Relaxed structures: Cmc21 HfGeTe4(010) on Fd-3m Ge(110)

1 cell of HfGeTe4(010) on 2 of Ge(110), with [100] along [1-10]; the film is strained by +2.5% and +0.5% in the plane and −1.2% along its normal. The learned potential PET-MAD placed the film on the substrate, for up to three pairs of terminations. DFT then relaxed up to 6 Å on each side of the interface, with the rest of the substrate held and the rest of the film rigid, and the same atoms of each slab alone.

The interface (50 Ge, 4 H, 6 Hf and 24 Te atoms), relaxed in r2SCAN+rVV10:
84
Lattice="4.0008 0 0 0 11.316 0 0 0 60.48" pbc="T T F"
H 0.011 1.942 7.226
H 2.002 5.136 7.223
H 0.011 7.6 7.226
H 2.002 10.794 7.223
Ge 0.004 2.852 8.468
Ge 2.004 4.229 8.468
Ge 0.004 8.509 8.468
Ge 2.004 9.887 8.468
Ge 2.004 0.001 10.44
Ge 0.004 1.418 10.439
Ge 2.004 5.659 10.44
Ge 0.004 7.076 10.439
Ge 0.002 2.829 12.442
Ge 2.003 4.246 12.442
Ge 0.002 8.487 12.442
Ge 2.003 9.904 12.442
Ge 2 0 14.443
Ge 0 1.414 14.443
Ge 2 5.658 14.443
Ge 0 7.073 14.443
Ge 0 2.829 16.443
Ge 2 4.244 16.443
Ge 0 8.487 16.443
Ge 2 9.902 16.443
Ge 2 0 18.443
Ge 0 1.414 18.443
Ge 2 5.658 18.443
Ge 0 7.073 18.443
Ge 0 2.829 20.444
Ge 2 4.244 20.444
Ge 0 8.487 20.444
Ge 2 9.902 20.444
Ge 2 0 22.444
Ge 0 1.414 22.444
Ge 2 5.658 22.444
Ge 0 7.073 22.444
Ge 2.02 4.185 24.416
Ge 3.986 8.566 24.376
Ge 0.012 2.76 24.534
Ge 1.98 9.968 24.47
Ge 2.052 5.783 26.248
Ge 0.063 7.181 26.357
Ge 3.941 1.274 26.57
Ge 1.96 11.133 26.654
Ge 1.747 4.36 28.178
Ge 0.227 8.583 28.359
Ge 3.81 2.94 28.476
Ge 2.195 9.997 28.939
Te 0.548 6.153 29.864
Te 0.418 2.905 31.189
Te 2.587 8.18 31.715
Hf 2.527 5.096 31.882
Te 2.527 0.209 33.241
Ge 0.565 8.54 33.447
Te 0.533 5.831 33.939
Ge 2.522 2.825 33.953
Hf 0.532 10.713 35.233
Te 0.528 2.44 35.762
Te 2.523 8.625 36.052
Te 2.529 11.027 37.367
Te 2.524 5.367 37.987
Te 2.527 2.964 39.302
Te 0.525 8.105 39.596
Hf 0.525 5.06 40.141
Te 0.526 0.271 41.234
Ge 2.524 8.524 41.341
Ge 0.527 2.863 42.02
Te 2.527 5.93 42.127
Hf 2.528 10.716 43.218
Te 2.528 2.44 43.765
Te 0.523 8.625 44.055
Te 0.529 11.027 45.37
Te 0.524 5.367 45.99
Te 0.527 2.964 47.305
Te 2.525 8.105 47.599
Hf 2.526 5.06 48.144
Te 2.53 0.278 49.188
Ge 0.523 8.527 49.337
Ge 2.53 2.877 50
Te 0.527 5.938 50.134
Hf 0.53 10.705 51.175
Te 0.529 2.455 51.745
Te 2.529 8.649 52.08
Te 2.534 11.105 53.29

The strained slab of Cmc21 HfGeTe4(010) alone (6 Ge, 6 Hf and 24 Te atoms), relaxed in r2SCAN+rVV10:
36
Lattice="4.0008 0 0 0 11.316 0 0 0 38.4" pbc="T T F"
Te 0.534 5.473 7.555
Te 0.533 3.031 8.777
Te 2.532 8.123 9.106
Hf 2.534 5.081 9.683
Te 2.533 0.303 10.746
Ge 0.531 8.577 10.847
Ge 2.534 2.912 11.541
Te 0.533 5.973 11.664
Hf 0.531 10.74 12.729
Te 0.533 2.476 13.281
Te 2.528 8.66 13.571
Te 2.534 11.062 14.886
Te 2.529 5.403 15.506
Te 2.532 3 16.82
Te 0.53 8.141 17.115
Hf 0.53 5.096 17.66
Te 0.531 0.307 18.753
Ge 2.529 8.559 18.86
Ge 0.532 2.899 19.539
Te 2.532 5.966 19.646
Hf 2.533 10.751 20.737
Te 2.533 2.476 21.284
Te 0.528 8.66 21.574
Te 0.534 11.062 22.889
Te 0.529 5.403 23.509
Te 0.532 3 24.823
Te 2.531 8.141 25.118
Hf 2.531 5.096 25.663
Te 2.535 0.314 26.707
Ge 0.528 8.562 26.855
Ge 2.535 2.913 27.519
Te 0.532 5.974 27.653
Hf 0.535 10.741 28.693
Te 0.534 2.491 29.264
Te 2.534 8.684 29.599
Te 2.54 11.14 30.809
